Relaxed structures: Be3Ru on amorphous HfO2

The learned potential PET-MAD made the oxide and the electrode by melting and quenching. DFT then relaxed the atoms toward forces of 0.1 eV/Å.

A periodic stack of oxide and electrode (Be96Hf42O84Ru32), relaxed in r2SCAN:
254
Lattice="10.5 0 0 0 10.5 0 0 0 26.059" pbc="T T T"
Hf 1.236 0.295 0.055
Hf 0.842 3.982 0.08
O 2.971 4.16 0.169
O 2.939 1.486 0.285
O 7.261 9.477 0.341
O 9.621 0.519 0.395
O 4.525 9.567 0.392
O 8.166 5.669 0.524
Hf 7.867 3.758 0.641
Hf 4.439 5.6 0.614
O 2.964 6.996 0.667
O 9.474 7.989 0.753
O 5.5 1.727 1.334
O 9.785 3.088 1.269
O 5.62 7.12 1.353
Hf 0.976 7.397 1.355
Hf 7.639 7.421 1.505
Hf 3.535 2.79 1.685
O 1.099 0.529 2.142
O 1.643 3.327 2.191
Hf 9.755 1.391 2.405
O 4.364 4.653 2.427
Hf 4.67 8.741 2.358
O 2.685 8.818 2.508
O 7.449 3.321 2.561
O 0.755 5.951 2.816
O 7.952 0.674 2.951
O 0.147 8.451 2.967
O 7.034 8.549 3.087
O 7.707 6.058 3.223
Hf 6.17 1.783 3.317
O 5.139 10.432 3.276
O 4.126 2.404 3.598
Hf 1.538 9.769 3.808
O 9.746 2.856 3.944
Hf 0.987 4.154 3.931
O 10.181 0.308 4.295
O 4.643 8.075 4.274
Hf 8.153 4.334 4.357
Hf 4.344 4.314 4.504
Hf 10.498 7.096 4.468
Hf 8.139 9.888 4.621
Hf 6.655 7.184 4.713
O 6.25 3.448 4.766
O 2.529 5.19 4.801
O 10.004 5.172 4.918
O 8.839 8.016 4.915
O 2.959 0.136 5.004
O 1.627 8.026 5.13
O 6.513 0.916 5.176
O 5.022 5.971 5.337
O 1.389 2.713 5.365
Hf 4.934 9.93 5.384
O 6.667 8.914 5.735
O 7.501 5.691 5.813
Hf 10.04 1.743 5.915
Hf 3.278 6.946 6.014
O 8.33 2.994 6.083
O 4.146 3.268 6.334
O 8.78 0.156 6.37
Hf 2.752 1.629 6.418
O 4.058 8.684 6.738
O 0.973 0.674 6.844
Hf 6.201 2.419 6.765
O 4.761 0.87 6.966
Be 7.374 5.698 7.324
Be 8.509 3.459 7.53
Be 8.414 10.426 7.833
Be 3.871 3.731 7.896
Be 10.073 8.094 8.113
Be 1.148 6.394 8.235
Be 3.664 8.509 8.209
Be 0.951 10.401 8.175
Be 9.378 5.958 8.3
Be 4.491 1.197 8.539
Ru 3.426 6.178 8.488
Be 5.431 4.987 8.744
Be 1.856 4.457 8.848
Be 10.037 3.809 8.899
Be 2.489 2.071 9.059
Ru 8.141 7.899 9.097
Be 2.833 10.22 9.104
Ru 8.331 1.798 9.195
Ru 7.77 4.668 9.16
Ru 1.411 8.404 9.171
Be 5.953 3.119 9.396
Be 6.438 6.588 9.431
Be 0.2 1.835 9.453
Be 9.679 9.92 9.58
Be 7.494 10 9.724
Be 5.678 8.601 9.779
Be 6.198 1.158 9.982
Be 3.819 4.466 10.111
Ru 10.361 5.566 10.255
Be 2.087 6.274 10.252
Be 4.687 6.577 10.438
Be 3.301 8.245 10.358
Be 9.965 7.789 10.492
Be 4.02 2.155 10.595
Ru 4.412 10.421 10.58
Ru 1.515 0.526 10.657
Be 8.233 6.437 10.805
Be 9.806 3.199 10.914
Ru 1.84 3.402 10.872
Be 7.425 3.004 10.999
Be 9.692 0.922 11.135
Ru 5.986 4.904 11.322
Be 7.702 0.864 11.431
Be 0.1 9.542 11.396
Be 6.512 7.432 11.546
Be 6.287 9.741 11.64
Ru 8.43 9.037 11.773
Be 8.583 4.643 11.851
Be 1.265 5.419 11.962
Ru 1.407 7.833 11.979
Be 4.614 8.289 12.032
Be 4.059 3.624 12.056
Be 2.921 9.624 12.135
Ru 3.403 5.847 12.165
Ru 5.748 1.936 12.263
Be 0.674 1.997 12.359
Be 9.922 6.409 12.476
Ru 3.012 1.522 12.673
Ru 8.676 2.435 12.9
Be 0 4.041 12.869
Be 7.332 6.075 12.912
Be 1.145 10.365 13.003
Be 4.809 10.294 13.071
Be 2.301 3.949 13.227
Be 6.973 3.959 13.211
Be 5.277 6.422 13.197
Be 9.423 0.315 13.283
Be 10.102 8.675 13.292
Be 7.221 0.228 13.362
Be 8.49 7.533 13.611
Ru 6.306 8.451 13.728
Ru 3.432 8.017 14.009
Ru 1.346 5.997 14.086
Ru 4.822 3.889 14.189
Be 6.656 2.08 14.294
Ru 8.981 5.169 14.279
Be 1.282 8.29 14.262
Be 2.9 10.412 14.254
Be 4.631 1.517 14.509
Be 3.603 5.806 14.489
Ru 0.797 1.476 14.642
Be 8.305 9.335 14.647
Be 2.78 2.562 14.798
Be 9.664 2.946 14.781
Be 6.606 5.359 14.916
Be 0.916 3.886 15.091
Be 10.389 9.95 15.127
Be 4.72 9.526 15.19
Be 7.766 3.433 15.27
Be 6.385 0.269 15.386
Be 7.534 7.228 15.351
Ru 8.49 1.064 15.457
Be 5.234 7.274 15.459
Ru 9.911 7.721 15.526
Be 2.196 9.281 15.873
Be 2.66 4.682 15.997
Be 0.178 5.647 15.982
Be 2.295 6.977 15.975
Ru 3.26 0.811 16.296
Be 5.001 4.904 16.262
Be 3.965 3.06 16.394
Be 8.567 5.759 16.388
Be 1.749 2.585 16.672
Ru 6.89 8.977 16.664
Be 0.985 0.428 16.827
Ru 6.025 2.309 16.779
Ru 9.402 3.686 16.956
Be 7.078 4.36 17.037
Ru 3.93 8.423 16.974
Be 0.978 8.233 17.336
Ru 9.52 9.764 17.335
Be 5.196 10.449 17.274
Ru 6.315 6.463 17.447
Be 7.45 0.541 17.514
Be 1.005 4.4 17.502
Be 8.575 7.533 17.479
Be 9.643 1.514 17.596
Be 3.983 6.157 17.677
Be 4.103 1.809 18.081
Be 2.791 10.039 18.13
Be 5.385 4.151 18.236
Ru 10.367 6.215 18.18
Be 8.238 5.501 18.347
Be 7.794 2.85 18.501
Be 2.765 7.497 18.716
Be 5.348 8.509 18.66
O 1.25 7.796 18.855
Be 8.028 9.03 18.859
Be 10.038 4.144 19.119
O 3.413 6.155 19.255
O 1.896 10.378 19.395
O 3.714 2.11 19.549
Hf 2.751 4.166 19.495
Hf 0.144 9.309 19.633
O 5 4.19 19.828
Hf 5.554 6.23 20.024
O 7.569 2.95 20.055
O 5.139 8.32 20.23
O 8.57 8.55 20.294
Hf 5.725 2.143 20.405
O 1.406 2.833 20.354
O 9.773 4.305 20.64
Hf 9.437 6.54 20.724
Hf 2.446 1.092 20.886
O 7.411 5.831 20.945
O 6.585 0.284 20.974
O 0.378 7.762 21.349
O 2.265 4.946 21.443
O 10.243 10.243 21.549
O 4.333 1.05 21.691
Hf 8.034 4.041 21.801
Hf 4.839 9.534 21.816
O 2.714 9.618 21.805
Hf 8.131 9.92 21.817
Hf 0.682 3.709 22.132
O 4.795 6.214 22.114
O 6.373 2.895 22.239
O 6.853 8.49 22.333
O 1.79 1.964 22.652
O 9.386 2.616 22.69
O 9.559 5.429 22.679
Hf 0.968 8.992 22.866
Hf 3.072 5.591 23.172
Hf 6.129 7 23.501
O 7.107 5.016 23.638
O 2.288 7.465 23.603
O 4.013 3.72 23.688
O 4.845 8.779 23.705
O 8.099 0.075 23.8
O 1.449 4.493 23.912
O 10.003 7.887 23.974
Hf 5.899 3.336 24.153
Hf 2.999 1.891 24.26
O 0.039 10.376 24.3
O 2.617 10.345 24.416
O 5.026 1.443 24.473
Hf 9.363 1.73 24.471
Hf 9.234 6.033 24.644
O 4.517 6.449 24.735
O 7.673 7.44 24.787
O 0.894 2.159 25.108
O 9.404 3.91 25.072
Hf 3.342 8.406 25.12
Hf 8.971 9.199 25.22
O 7.454 2.183 25.316
Hf 5.936 0.419 25.968
O 5.866 4.218 26.034
O 0.381 5.928 26.015
O 1.454 8.838 26.036

A periodic stack of oxide and electrode (Be96Hf42O84Ru32), relaxed in r2SCAN:
254
Lattice="10.5 0 0 0 10.5 0 0 0 26.8309" pbc="T T T"
Hf 8.027 4.631 0.124
Hf 5.197 7.011 0.549
O 1.35 5.032 0.811
O 6.915 0.75 0.934
O 4.316 3.186 0.904
O 1.804 0.381 0.96
O 6.541 8.613 1.025
O 4.38 0.431 1.274
O 6.796 5.854 1.296
O 3.69 8.281 1.376
O 9.375 5.175 1.546
O 10.261 2.305 1.562
O 3.78 5.727 1.637
O 0.842 7.536 1.604
O 9.012 9.904 1.677
O 7.625 3.359 1.799
Hf 8.4 1.57 2.191
Hf 0.483 4.188 2.442
Hf 5.891 9.973 2.458
Hf 10.046 8.594 2.741
Hf 2.79 0.726 2.775
O 2.108 2.932 2.773
Hf 4.164 3.977 2.794
Hf 2.621 7.377 3.021
Hf 7.848 5.203 3.087
O 1.519 9.384 3.234
O 6.911 0.9 3.45
O 8.984 7.008 3.394
O 5.85 4.639 3.545
O 1.56 5.594 3.499
O 4.165 9.883 3.621
O 4.177 2.125 3.733
O 9.367 3.941 3.919
O 9.315 1.2 4.006
O 6.639 8.995 4.127
O 4.3 7.177 4.161
O 1.961 0.908 4.657
O 9.764 9.058 4.713
O 3.517 4.571 4.835
O 1.763 7.602 4.937
O 7.348 5.974 4.97
Hf 7.781 10.485 5.139
Hf 2.814 2.645 5.198
Hf 9.703 2.502 5.433
Hf 5.342 5.684 5.385
Hf 4.861 9.004 5.414
Hf 1.226 9.638 5.4
O 1.027 3.59 5.582
Hf 1.67 5.678 5.616
Hf 8.722 7.282 5.583
O 5.881 0.167 6.051
O 7.91 1.879 6.156
O 10.377 6.266 6.204
O 10.446 0.733 6.263
O 5.935 4.025 6.401
O 5.559 7.444 6.447
O 3.046 9.37 6.375
O 7.981 8.949 6.47
O 3.795 2.258 6.826
Hf 5.929 2.099 6.942
Be 10.315 0.088 7.605
Be 10.319 6.701 7.77
Be 2.527 8.921 7.802
Be 6.125 4.611 7.882
Be 8.313 8.432 7.883
Be 5.882 6.959 7.958
Be 3.273 2.828 8.182
Be 3.671 6.007 8.256
Be 8.179 1.658 8.762
Ru 8.283 6.361 8.814
Be 8.032 4.005 8.913
Be 10.146 4.569 9.013
Ru 0.252 8.999 8.986
Be 1.815 0.578 9.095
Ru 1.984 4.886 9.342
Be 4.27 7.97 9.326
Be 4.35 0.657 9.443
Ru 6.207 2.615 9.432
Be 2.131 7.264 9.361
Be 6.461 0.141 9.47
Be 4.365 4.253 9.478
Be 8.474 9.799 9.517
Be 10.116 0.741 9.637
Be 1.061 2.71 9.597
Be 6.762 8.107 9.649
Be 6.398 5.253 9.912
Be 0.1 6.495 9.888
Be 2.612 9.334 9.892
Ru 3.238 2.336 10.255
Ru 9.39 2.753 10.387
Be 8.879 7.848 10.481
Be 5.013 9.522 10.621
Be 7.887 1.019 10.691
Be 8.779 4.992 10.697
Be 3.91 6.024 10.78
Be 0.875 8.297 11.131
Ru 1.209 0.201 11.235
Be 0.384 4.511 11.22
Be 5.503 7.675 11.275
Be 9.588 9.87 11.329
Be 1.693 6.216 11.365
Be 7.282 3.393 11.509
Be 2.72 4.255 11.464
Be 3.494 0.299 11.551
Ru 5.637 1.212 11.581
Ru 3.231 8.062 11.636
Ru 7.234 9.441 11.562
Ru 5.085 4.111 11.66
Ru 7.33 6.407 11.698
Be 1.305 2.45 11.844
Be 9.831 6.424 12.084
Be 3.718 2.415 12.447
Be 7.817 1.411 12.66
Be 8.558 8.076 12.673
Be 10.083 1.497 12.831
Be 5.105 6.299 12.756
Be 5.066 9.252 12.76
Ru 9.143 4.004 12.863
Be 1.479 7.439 13.148
Be 0.503 9.609 13.056
Be 2.863 9.594 13.148
Be 6.705 4.825 13.43
Ru 2.959 5.623 13.402
Be 4.457 0.774 13.471
Be 6.234 2.499 13.546
Be 0.504 5.368 13.514
Be 8.806 10.091 13.454
Ru 2.111 1.113 13.662
Be 6.565 10.473 13.748
Be 2.319 3.394 13.819
Be 4.555 3.974 13.882
Be 8.494 6.114 13.863
Be 3.798 7.762 13.945
Ru 6.773 7.866 14.228
Ru 9.969 7.956 14.352
Be 10.183 2.907 14.646
Ru 8.136 1.501 14.901
Be 8.117 3.859 14.87
Be 5.052 5.783 14.917
Be 1.752 9.036 14.879
Ru 0.074 0.383 14.998
Ru 4.184 9.824 15.071
Be 1.194 6.859 15.249
Be 3.816 1.871 15.278
Be 1.494 4.782 15.26
Be 8.309 9.47 15.42
Be 5.933 1.212 15.51
Ru 6.011 3.592 15.628
Ru 9.855 5.169 15.61
Be 3.173 6.311 15.637
Be 1.465 2.263 15.735
Be 6.208 9.517 15.791
Ru 3.343 3.988 15.912
Be 7.01 5.741 15.892
Be 8.473 7.213 15.851
Be 4.905 7.749 15.865
Be 2.357 0.139 16.15
Be 0.178 8.915 16.277
Be 9.315 0.241 16.768
Ru 2.545 8.312 16.947
Be 8.298 4.115 17.018
Be 10.196 6.929 17.004
Be 6.804 7.849 16.97
Be 4.46 0.532 17.086
Be 7.217 2.265 17.072
Ru 9.897 2.397 17.249
Be 1.294 3.759 17.335
Ru 4.758 5.955 17.284
Ru 7.276 0.082 17.362
Be 4.815 2.874 17.432
Ru 1.748 5.948 17.376
Ru 2.696 1.937 17.653
Be 6.435 4.569 17.718
Be 8.922 8.794 17.706
Be 10.1 4.875 17.848
Ru 0.758 10.37 17.812
Ru 8.155 6.295 17.902
Ru 4.92 8.958 17.898
Be 3.248 4.351 18.135
Be 2.962 10.101 18.503
Be 0.706 8.001 18.555
Be 9.143 0.414 18.909
Be 5.716 0.54 18.87
Be 3.532 7.297 18.923
Be 7 8.87 18.916
Be 0.794 1.925 18.973
Be 9.241 3.076 19.251
Hf 3.187 1.849 20.045
Be 5.65 4.288 19.994
O 0.479 7.987 20.191
O 5.189 0.919 20.294
Hf 0.85 9.953 20.289
O 2.919 10.207 20.307
O 1.18 1.8 20.533
O 3.547 7.415 20.538
O 6.975 8.917 20.505
Hf 4.673 9.144 20.48
O 9.316 0.2 20.649
O 4.219 3.578 20.669
O 5.631 5.729 20.662
O 9.38 3.091 20.795
O 6.725 3.387 20.811
O 8.656 5.865 20.872
Hf 3.562 5.512 21.281
Hf 6.959 6.984 21.338
O 1.583 5.391 21.485
Hf 0.068 6.598 21.623
Hf 5.59 2.091 21.93
Hf 8.144 4.211 22.01
Hf 8.058 9.858 22.014
Hf 10.369 1.8 22.149
O 0.904 0.018 22.437
O 8.598 8.002 22.539
O 5.698 8.212 22.511
O 6.341 0.311 22.64
O 3.765 1.8 22.614
O 4.279 5.264 23.089
O 7.073 5.76 23.062
O 0.712 7.686 23.14
O 9.711 5.505 23.241
O 8.934 0.666 23.289
O 1.207 2.795 23.382
O 6.637 3.095 23.428
O 9.191 3.099 23.37
O 3.466 9.425 23.532
Hf 1.582 9.258 23.859
Hf 5.422 9.422 24.119
Hf 2.836 1.905 24.348
Hf 5.609 4.749 24.409
Hf 8.435 6.919 24.455
Hf 0.218 4.242 24.553
Hf 8.121 1.914 24.765
O 7.242 8.57 24.816
O 1.512 0.434 25.128
O 4.203 3.253 25.112
O 1.675 5.511 25.237
O 6.647 0.484 25.302
O 4.084 0.643 25.538
O 7.066 5.834 25.524
O 9.578 5.613 25.747
O 9.55 3.073 25.835
O 4.531 5.717 25.946
O 1.764 8.36 25.851
O 4.733 8.515 25.87
O 1.741 2.914 25.956
O 6.834 3.138 26.013
O 9.201 0.607 26.069
O 9.369 8.06 26.104
Hf 3.032 4.509 26.594
Hf 0.586 6.814 26.581
Hf 7.914 9.561 26.554
Hf 0.46 1.48 26.683
Hf 5.387 1.731 26.69
Hf 3.166 9.607 26.694
